Relaxed structures from a DFT study of the aqueous equilibrium [Co(NH3)(H2O)5]²⁺ ⇌ [Co(NH3)(OH)(H2O)4]⁺ + H⁺

They can include metastable forms and fragments. Learned potentials proposed many of the starting structures.

A dissolved species (1 Co, 13 H, 1 N and 5 O atoms, charge +2, quartet), relaxed in B3LYP-D4 in a continuum of water:
20
pbc="F F F"
Co -0.086 0.031 0.025
N 0.642 -1.712 -0.918
H 1.345 -1.515 -1.636
H 1.086 -2.343 -0.244
H -0.1 -2.251 -1.373
O 0.663 1.302 -1.53
O -1.952 -0.208 -1.012
O -1.038 -0.997 1.643
O 1.705 0.26 1.157
O -0.843 1.817 0.935
H 1.381 1.905 -1.276
H 0.958 0.881 -2.354
H -1.914 -0.105 -1.976
H -2.657 0.391 -0.717
H -1.353 -1.893 1.44
H -0.504 -1.088 2.449
H 1.694 0.96 1.83
H 2.517 0.404 0.645
H -0.183 2.489 1.17
H -1.363 1.671 1.742

A dissolved species (1 Co, 11 H, 1 N and 4 O atoms, charge +2, quartet), relaxed in B3LYP-D4 in a continuum of water:
17
pbc="F F F"
Co 0.037 -0.162 -0.074
N 0.868 0.703 1.598
H 1.856 0.445 1.695
H 0.828 1.726 1.598
H 0.404 0.388 2.457
O 0.469 -2.137 0.424
O -1.988 -0.421 -0.256
O -0.362 1.871 -0.801
O 1.074 -0.3 -1.837
H -2.58 0.349 -0.229
H 1.796 -0.948 -1.894
H 0.203 -2.429 1.311
H -0.836 2.445 -0.176
H 1.394 0.51 -2.266
H -0.886 1.906 -1.618
H -2.419 -1.126 0.254
H 0.143 -2.821 -0.185

A dissolved species (1 Co, 13 H, 1 N and 5 O atoms, charge +2, quartet), relaxed in B3LYP-D4 in a continuum of water:
20
pbc="F F F"
Co 0.025 0.017 0.09
N -0.572 1.459 -1.331
H -1.425 1.953 -1.056
H 0.148 2.175 -1.469
H -0.752 1.051 -2.253
O 0.686 -1.431 1.532
O 0.427 1.422 1.646
O -1.987 -0.053 0.838
O -0.415 -1.615 -1.237
O 2.045 0.059 -0.585
H 0.246 -1.388 2.396
H 0.606 -2.357 1.25
H 0.085 2.32 1.509
H 1.364 1.533 1.875
H -2.636 -0.467 0.247
H -2.093 -0.504 1.692
H 0.36 -2.074 -1.598
H -0.982 -1.425 -2.002
H 2.675 -0.446 -0.045
H 2.197 -0.229 -1.5

A dissolved species (1 Co, 13 H, 1 N and 5 O atoms, charge +2, quartet), relaxed in B3LYP-D4 in a continuum of water:
20
pbc="F F F"
Co -0.038 0.049 0.032
N 0.645 -1.66 -1.005
H -0.096 -2.107 -1.552
H 1.391 -1.428 -1.666
H 1.022 -2.38 -0.382
O -1.894 -0.057 -1.047
O -0.808 1.748 1.083
O -0.832 -1.161 1.614
O 0.711 1.376 -1.458
O 1.73 0.297 1.207
H -2.535 0.636 -0.821
H -2.381 -0.893 -0.966
H -0.949 2.545 0.546
H -0.274 2.039 1.84
H -0.37 -1.094 2.466
H -0.929 -2.112 1.447
H 0.713 2.319 -1.227
H 0.278 1.322 -2.326
H 2.317 -0.475 1.265
H 2.303 1.038 0.949

A dissolved species (1 Co, 13 H, 1 N and 5 O atoms, charge +2, quartet), relaxed in B3LYP-D4 in a continuum of water:
20
pbc="F F F"
Co -0.054 -0.083 0.001
N 1.298 -0.412 -1.584
H 1.041 0.097 -2.434
H 2.251 -0.125 -1.346
H 1.349 -1.401 -1.842
O -1.412 0.236 1.633
O -1.676 -1.169 -0.859
O 1.449 1.089 1.001
O 0.621 -1.794 1.073
O -0.819 1.64 -1.032
H -0.205 2.389 -1.106
H 1.766 1.864 0.51
H -1.602 -1.363 -1.807
H -1.062 0.747 2.38
H 0.085 -2.036 1.846
H -1.638 2.015 -0.668
H -1.88 -2.02 -0.437
H 1.537 -1.758 1.393
H -2.253 0.663 1.401
H 1.205 1.422 1.88

A dissolved species (1 Co, 11 H, 1 N and 4 O atoms, charge +2, quartet), relaxed in B3LYP-D4 in a continuum of water:
17
pbc="F F F"
Co 0.041 -0.025 0.177
N -1.407 -0.956 -0.954
H -1.468 -1.953 -0.72
H -2.337 -0.562 -0.78
H -1.244 -0.899 -1.963
O -0.82 -0.417 2.031
O 1.783 -0.97 0.704
O 1.131 0.322 -1.699
O 0.11 2.012 0.374
H 1.735 -1.689 1.355
H -0.368 -0.051 2.811
H -0.551 2.45 0.936
H 0.614 0.755 -2.398
H 0.219 2.568 -0.416
H -1.757 -0.185 2.139
H 1.929 0.868 -1.603
H 2.389 -1.268 0.006

A dissolved species (1 Co, 13 H, 1 N and 5 O atoms, charge +2, quartet), relaxed in B3LYP-D4 in a continuum of water:
20
pbc="F F F"
Co -0.036 0.083 -0.015
N 1.321 -0.54 1.477
H 1.642 -1.502 1.342
H 0.92 -0.493 2.417
H 2.162 0.045 1.49
O -0.177 -1.886 -0.858
O -0.205 2.094 0.676
O -1.671 -0.365 1.305
O 1.536 0.593 -1.359
O -1.371 0.743 -1.564
H 0.266 -2.004 -1.714
H 0.121 -2.628 -0.308
H 0.044 2.252 1.601
H 0.282 2.756 0.16
H -1.817 -1.309 1.482
H -2.533 -0.023 1.017
H 2.156 -0.12 -1.586
H 1.246 0.966 -2.208
H -2.105 1.305 -1.268
H -1.781 0.035 -2.086

A dissolved species (1 Co, 13 H, 1 N and 5 O atoms, charge +2, quartet), relaxed in B3LYP-D4 in a continuum of water:
20
pbc="F F F"
Co 0.02 0.015 -0.093
N 0.122 -0.167 2.007
H -0.794 -0.324 2.436
H 0.506 0.675 2.445
H 0.721 -0.944 2.3
O 1.019 -1.876 -0.288
O -1.036 1.871 -0.047
O -0.09 0.26 -2.223
O -1.879 -0.983 -0.179
O 1.943 0.912 -0.307
H 1.302 -2.098 -1.19
H 0.515 -2.647 0.019
H -1.206 2.265 0.824
H -0.66 2.586 -0.587
H 0.643 -0.128 -2.728
H -0.897 -0.09 -2.633
H -2.09 -1.588 0.551
H -2.645 -0.39 -0.254
H 1.947 1.866 -0.485
H 2.56 0.784 0.432

A dissolved species with 12 outer waters (1 Co, 37 H, 1 N and 17 O atoms, charge +2, quartet), relaxed in B3LYP-D4 in a continuum of water:
56
pbc="F F F"
Co -0.557 -0.603 -0.194
N -0.442 -2.567 -1.001
H -0.93 -3.248 -0.414
H -0.861 -2.631 -1.932
H 0.525 -2.893 -1.088
O -2.679 -0.661 -0.772
O -0.765 1.394 0.643
O -1.213 -1.271 1.713
O -0.063 0.269 -2.088
O 1.486 -0.589 0.428
H -3.124 0.134 -0.395
H -3.083 -1.42 -0.287
H -0.395 2.067 0.025
H -0.282 1.513 1.501
H -0.529 -1.479 2.381
H -1.898 -1.97 1.699
H 0.08 1.244 -2.016
H -0.803 0.119 -2.732
H 2.014 -1.29 -0.037
H 1.945 0.274 0.229
O 0.631 1.661 2.979
H 0.825 0.719 3.208
H 0.132 2.021 3.729
O 4.438 0.858 -2.062
H 3.727 0.344 -2.515
H 4.721 1.523 -2.708
O 2.352 -0.673 -3.051
H 1.465 -0.336 -2.774
H 2.272 -0.9 -3.99
O -3.581 -2.489 1.069
H -4.148 -1.833 1.55
H -4.09 -3.312 1.019
O 0.529 2.787 -1.298
H 0.571 3.687 -1.652
H 1.425 2.563 -0.931
O 1.155 -1.013 3.083
H 1.845 -1.479 3.578
H 1.471 -0.946 2.147
O -3.491 1.486 0.715
H -2.516 1.625 0.797
H -3.867 2.329 0.42
O 2.763 -2.473 -1.039
H 2.724 -1.926 -1.861
H 3.705 -2.617 -0.866
O 3.047 2.848 2.306
H 3.743 2.501 2.884
H 2.21 2.45 2.642
O -2.252 -0.481 -3.477
H -2.629 -0.595 -2.575
H -2.811 0.183 -3.909
O 2.69 1.738 -0.159
H 3.454 1.532 -0.75
H 3.016 2.152 0.676
O -4.876 -0.389 2.219
H -4.687 -0.275 3.162
H -4.388 0.339 1.768

A dissolved species (1 Co, 12 H, 1 N and 5 O atoms, charge +1, quartet), relaxed in B3LYP-D4 in a continuum of water:
19
pbc="F F F"
Co 0.08 -0.063 -0.181
N -1.904 -0.857 -0.277
H -2.022 -1.685 0.314
H -2.613 -0.183 0.024
H -2.156 -1.141 -1.227
O -0.817 1.961 -0.465
O 0.627 -0.285 -2.042
O 0.974 -1.947 0.508
O -0.283 0.315 1.948
O 2.037 0.891 0.274
H -0.139 2.636 -0.628
H -1.402 2.007 -1.238
H -0.06 0.001 -2.661
H 0.921 -2.643 -0.168
H 1.921 -1.86 0.7
H 0.506 0.434 2.5
H -0.829 1.1 2.115
H 2.624 0.837 -0.497
H 2.536 0.481 0.998

A dissolved species (1 Co, 10 H, 1 N and 4 O atoms, charge +1, quartet), relaxed in B3LYP-D4 in a continuum of water:
16
pbc="F F F"
Co 0.136 -0.35 0.151
N -0.141 0.65 -1.653
H -1.135 0.757 -1.878
H 0.276 0.138 -2.437
H 0.266 1.589 -1.665
O 1.698 -1.373 0.524
O -1.314 0.285 1.501
O -1.061 -2.086 -0.275
O 1.184 1.51 0.957
H 2.479 -0.864 0.785
H -1.036 0.937 2.166
H -1.814 -0.396 1.981
H -1.939 -1.915 -0.651
H -0.643 -2.717 -0.883
H 0.9 2.353 0.568
H 2.143 1.481 0.809

A dissolved species (1 Co, 8 H, 1 N and 3 O atoms, charge +1, quartet), relaxed in B3LYP-D4 in a continuum of water:
13
pbc="F F F"
Co 0.353 -0.235 -0.105
N -0.365 0.536 1.654
H -1.199 1.115 1.508
H -0.632 -0.197 2.319
H 0.322 1.129 2.13
O 2.018 -1.112 -0.134
O -1.299 -1.114 -0.958
O 0.602 1.301 -1.484
H -1.703 -1.852 -0.471
H 1.264 1.973 -1.248
H 2.053 -1.927 0.388
H -0.198 1.798 -1.722
H -1.216 -1.417 -1.878

A dissolved species (1 Co, 10 H, 1 N and 4 O atoms, charge +1, quartet), relaxed in B3LYP-D4 in a continuum of water:
16
pbc="F F F"
Co 0.045 -0.231 0.036
N -0.53 -0.352 -1.984
H -1.255 -1.06 -2.135
H 0.253 -0.604 -2.594
H -0.906 0.53 -2.345
O 1.233 1.47 -0.234
O 0.501 0.137 2.227
O -1.833 0.404 0.702
O 0.755 -1.984 0.396
H 1.886 1.678 0.454
H 1.696 1.568 -1.082
H 0.781 1.033 2.474
H 1.215 -0.443 2.534
H -1.973 0.366 1.663
H -2.623 0.013 0.296
H 0.754 -2.525 -0.408

A dissolved species (1 Co, 12 H, 1 N and 5 O atoms, charge +1, quartet), relaxed in B3LYP-D4 in a continuum of water:
19
pbc="F F F"
Co 0.16 -0.024 -0.139
N -1.433 0.551 -1.451
H -2.04 1.273 -1.054
H -1.076 0.924 -2.334
H -2.039 -0.237 -1.693
O -0.087 -2.18 -0.503
O 0.204 2.08 0.589
O 1.555 -0.559 1.513
O 1.669 0.146 -1.365
O -1.36 -0.337 1.406
H 0.247 -2.729 0.225
H 0.425 -2.461 -1.279
H 0.06 2.74 -0.108
H 1.061 2.316 0.979
H 1.343 -1.386 1.975
H 2.453 -0.69 1.168
H 1.632 0.961 -1.884
H -1.081 -0.878 2.162
H -1.692 0.489 1.795

A dissolved species (1 Co, 10 H, 1 N and 4 O atoms, charge +1, quartet), relaxed in B3LYP-D4 in a continuum of water:
16
pbc="F F F"
Co -0.395 0.037 -0.104
N 1.356 -0.952 -0.639
H 2.052 -0.305 -1.022
H 1.804 -1.439 0.142
H 1.188 -1.654 -1.367
O -0.054 -0.637 2.051
O 0.134 1.871 0.724
O -2.099 -0.809 -0.08
O -0.76 1.026 -1.982
H 0.027 1.368 -2.436
H 0.153 1.939 1.693
H 0.876 -0.738 2.308
H -2.291 -1.337 0.708
H -1.206 0.467 -2.639
H -0.327 2.664 0.405
H -0.457 -1.501 2.236

A dissolved species (1 Co, 8 H, 1 N and 3 O atoms, charge +1, quartet), relaxed in B3LYP-D4 in a continuum of water:
13
pbc="F F F"
Co 0.349 0.165 0.204
N -0.626 0.942 -1.426
H -0.043 0.933 -2.269
H -0.913 1.914 -1.278
H -1.477 0.418 -1.654
O 1.847 1.013 0.963
O -1.079 0.253 1.71
O 0.473 -1.85 -0.188
H 0.75 -2.422 0.548
H -0.94 -0.325 2.479
H 2.65 0.974 0.422
H 1.009 -2.122 -0.952
H -2.001 0.109 1.439

A dissolved species (1 Co, 10 H, 1 N and 4 O atoms, charge +1, quartet), relaxed in B3LYP-D4 in a continuum of water:
16
pbc="F F F"
Co -0.39 0.023 -0.118
N 1.423 -0.904 -0.541
H 2.116 -0.233 -0.888
H 1.843 -1.364 0.271
H 1.329 -1.618 -1.269
O -0.047 -0.661 2.037
O -0.098 1.874 0.785
O -2.06 -0.89 -0.186
O -0.688 0.992 -2.017
H 0.118 1.294 -2.468
H 0.099 2.638 0.219
H 0.048 -1.624 2.103
H -2.251 -1.436 0.59
H -1.145 0.432 -2.665
H 0.508 1.93 1.541
H -0.806 -0.453 2.605

A dissolved species (1 Co, 12 H, 1 N and 5 O atoms, charge +1, quartet), relaxed in B3LYP-D4 in a continuum of water:
19
pbc="F F F"
Co 0.082 -0.059 -0.185
N -1.903 -0.85 -0.3
H -2.056 -1.619 0.358
H -2.621 -0.149 -0.097
H -2.112 -1.219 -1.231
O -0.805 1.972 -0.441
O 0.637 -0.254 -2.047
O 0.958 -1.952 0.497
O -0.281 0.311 1.945
O 2.049 0.872 0.289
H -0.137 2.635 -0.678
H -1.458 2.015 -1.157
H -0.047 0.043 -2.663
H 0.895 -2.654 -0.171
H 1.907 -1.87 0.683
H 0.51 0.398 2.502
H -0.796 1.117 2.108
H 2.664 0.786 -0.457
H 2.514 0.478 1.044

A dissolved species with 12 outer waters (1 Co, 36 H, 1 N and 17 O atoms, charge +1, quartet), relaxed in B3LYP-D4 in a continuum of water:
55
pbc="F F F"
Co -0.517 0.025 0.048
N -2.402 -0.987 -0.056
H -2.461 -1.657 -0.828
H -2.579 -1.511 0.803
H -3.186 -0.341 -0.172
O -1.55 1.949 -0.159
O -0.1 -0.066 -1.94
O 0.535 -1.881 0.423
O -0.787 0.201 2.19
O 1.42 1.06 0.409
H -0.977 2.63 -0.596
H -2.367 1.87 -0.714
H -0.893 0.098 -2.479
H 0.611 -2.33 -0.452
H 1.453 -1.691 0.732
H -0.085 -0.147 2.785
H -0.952 1.136 2.457
H 1.787 1.296 -0.474
H 2.053 0.424 0.826
O -2.337 -2.785 -2.701
H -1.355 -2.866 -2.613
H -2.614 -3.511 -3.279
O 0.338 -2.576 -2.205
H 1.053 -2.788 -2.823
H 0.231 -1.555 -2.207
O -1.364 2.89 2.447
H -1.649 2.69 1.527
H -0.463 3.256 2.31
O 1.071 -1.151 3.755
H 0.603 -2 3.553
H 1.125 -1.089 4.72
O -2.649 -0.176 -3.459
H -2.816 -0.098 -4.41
H -2.611 -1.146 -3.267
O -0.232 -3.295 2.662
H -1.19 -3.24 2.797
H -0.071 -2.867 1.787
O 5.429 -1.661 1.805
H 5.743 -2.148 1.027
H 6.021 -0.894 1.865
O 2.779 -0.927 1.626
H 3.728 -1.186 1.693
H 2.381 -1.008 2.522
O 0.198 3.815 -1.159
H 0.616 3.935 -0.28
H 0.803 3.199 -1.631
O 1.702 1.74 -2.215
H 0.997 1.001 -2.247
H 2.358 1.551 -2.9
O -3.775 1.517 -1.645
H -4.165 2.278 -2.099
H -3.444 0.92 -2.362
O 1.181 3.56 1.496
H 1.38 2.632 1.214
H 1.996 3.901 1.893
